Relaxed surfaces of Ti2TaSn (Fm-3m)

Miller indices refer to the conventional cell with roughly a = 6.6 Å. A slab's termination, or an adsorbate's site, needn't be the most stable one. Unless it was free, the lattice is the bulk crystal's, which may come from another functional.

A (310) slab (10 Sn, 10 Ta and 20 Ti atoms, net moment 0.2 μB), relaxed in r2SCAN:
40
Lattice="6.5813 0 0 0 10.4059 0 0 0 24.2653" pbc="T T F"
Sn 3.29 7.31 7.518
Ti 1.671 2.163 7.56
Ti 4.911 2.16 7.564
Ta 0 7.325 7.702
Sn 0.001 0.013 8.369
Ti 1.565 5.212 8.384
Ti 5.015 5.212 8.384
Ta 3.291 0.102 8.452
Ta 0 3.101 9.528
Ti 1.619 8.377 9.531
Ti 4.962 8.377 9.53
Sn 3.29 3.208 9.607
Ti 1.669 1.024 10.527
Ti 4.913 1.025 10.526
Ta 3.29 6.23 10.546
Sn 0 6.263 10.549
Ti 1.628 4.198 11.63
Ti 4.952 4.198 11.63
Ta 0 9.373 11.636
Sn 3.291 9.357 11.66
Sn 0 2.089 12.606
Ta 3.291 2.074 12.629
Ti 1.661 7.249 12.635
Ti 4.919 7.249 12.635
Ti 1.622 0.016 13.74
Ti 4.959 0.016 13.739
Ta 0 5.216 13.719
Sn 3.29 5.184 13.716
Ti 1.672 3.069 14.735
Ti 4.91 3.069 14.735
Sn -0.001 8.239 14.659
Ta 3.29 8.346 14.737
Ta 0 0.939 15.813
Sn 3.292 1.027 15.896
Ti 1.725 6.235 15.881
Ti 4.856 6.234 15.881
Ta 3.291 4.122 16.563
Sn 0 4.136 16.747
Ti 1.62 9.287 16.701
Ti 4.962 9.283 16.705

A (531) slab (10 Sn, 10 Ta and 20 Ti atoms, net moment 1.9 μB), relaxed in r2SCAN with the first 16 atoms held:
40
Lattice="8.0604 0 0 -1.3434 7.9476 0 0 0 25.7463" pbc="T T F"
Ti 4.03 7.493 10.787
Sn 4.03 2.044 11.065
Ti 2.687 4.542 11.344
Ta 1.343 7.039 11.622
Ti 1.343 1.59 11.9
Sn 0 4.087 12.178
Ti 6.717 6.585 12.456
Ta 6.717 1.135 12.734
Ti 5.374 3.633 13.012
Sn 4.03 6.131 13.29
Ti 4.03 0.681 13.568
Ta 2.687 3.179 13.847
Ti 1.343 5.677 14.125
Sn 1.343 0.227 14.403
Ti 0 2.725 14.681
Ta 6.717 5.223 14.959
Ti -0.021 1.337 7.614
Sn 6.711 3.81 7.737
Ti 5.45 6.367 8.076
Ta 5.495 0.882 8.373
Ti 3.996 3.333 8.545
Sn 2.716 5.91 8.761
Ti 2.689 0.495 9.078
Ta 1.31 2.926 9.419
Ti 0.027 5.479 9.611
Sn -1.329 7.933 10.043
Ti 6.736 2.467 10.242
Ta 5.385 4.989 10.457
Ti 5.357 7.751 15.242
Sn 5.362 2.282 15.462
Ti 4.031 4.739 15.772
Ta 2.685 7.23 16.072
Ti 2.711 1.731 16.396
Sn 1.361 4.294 16.701
Ti -0.032 6.862 16.943
Ta -0.073 1.353 17.115
Ti 6.683 3.84 17.437
Sn 5.317 6.364 17.741
Ti 5.33 1.003 17.966
Ta 4.161 3.392 18.002

A (311) slab (12 Sn, 12 Ta and 24 Ti atoms), relaxed in r2SCAN:
48
Lattice="8.0604 0 0 2.6868 8.9111 0 0 0 26.806" pbc="T T F"
Ta 2.774 4.026 7.8
Ti 8.275 4.809 7.919
Ti 6.713 0.389 8.07
Sn 4.031 1.255 8.408
Sn 5.401 5.625 8.403
Ti 1.288 2.037 8.928
Ti 2.657 6.495 8.935
Ta 6.707 2.797 9.4
Ta 8.09 7.309 9.456
Ti 5.351 8.099 9.833
Ti 4.02 3.66 9.987
Sn 1.368 4.454 10.471
Sn 2.703 8.901 10.496
Ti 5.394 0.812 10.889
Ti 6.757 5.242 10.884
Ta 2.674 1.592 11.411
Ta 4.054 6.107 11.404
Ti 8.048 2.436 11.905
Ti 9.405 6.882 11.944
Sn 5.377 3.236 12.444
Sn 6.706 7.7 12.373
Ti 2.702 4.063 12.913
Ti 4.037 8.492 12.93
Ta 6.717 0.41 13.411
Ta 8.059 4.855 13.395
Ti 4.014 1.203 13.893
Ti 5.366 5.685 13.877
Sn 1.339 2.03 14.362
Sn 2.698 6.477 14.433
Ti 6.728 2.829 14.901
Ti 8.059 7.295 14.861
Ta 4.042 3.674 15.395
Ta 5.35 8.07 15.402
Ti 8.02 0.024 15.921
Ti 9.383 4.454 15.918
Sn 5.349 0.812 16.336
Sn 6.7 5.276 16.31
Ti 2.696 1.606 16.818
Ti 4.052 6.078 16.973
Ta 9.375 6.868 17.349
Ta 8.07 2.469 17.406
Ti 5.429 3.23 17.878
Ti 6.747 7.68 17.871
Sn 2.687 4.01 18.398
Sn 4.003 8.553 18.402
Ti 8.066 4.876 18.736
Ti 6.505 0.455 18.888
Ta 3.945 1.238 19.002

A (531) slab (10 Sn, 10 Ta and 20 Ti atoms, net moment 1.6 μB), relaxed in r2SCAN with the first 16 atoms held:
40
Lattice="8.0604 0 0 -1.3434 7.9476 0 0 0 25.7463" pbc="T T F"
Sn 4.03 6.131 10.787
Ti 4.03 0.681 11.065
Ta 2.687 3.179 11.344
Ti 1.343 5.677 11.622
Sn 1.343 0.227 11.9
Ti 0 2.725 12.178
Ta 6.717 5.223 12.456
Ti 5.374 7.721 12.734
Sn 5.374 2.271 13.012
Ti 4.03 4.769 13.29
Ta 2.687 7.266 13.568
Ti 2.687 1.817 13.847
Sn 1.343 4.314 14.125
Ti 0 6.812 14.403
Ta 0 1.362 14.681
Ti 6.717 3.86 14.959
Sn -1.301 7.786 7.531
Ti 6.734 2.342 7.887
Ta 5.447 5.054 8.149
Ti 4.04 7.419 8.284
Sn 4.015 2.021 8.485
Ti 2.771 4.583 8.815
Ta 1.307 7.031 9.136
Ti 1.35 1.553 9.351
Sn 0.065 4.094 9.626
Ti 6.735 6.518 10.033
Ta 6.722 1.117 10.229
Ti 5.401 3.648 10.477
Sn 5.352 6.371 15.191
Ti 5.369 0.906 15.553
Ta 4.044 3.403 15.756
Ti 2.688 5.819 16.16
Sn 2.661 0.377 16.394
Ti 1.368 2.996 16.642
Ta -0.086 5.44 16.841
Ti 6.669 7.916 17.175
Sn 6.775 2.552 17.552
Ti 5.28 5.059 17.679
Ta 4.099 7.52 17.795
Ti 4.008 2.177 18.093
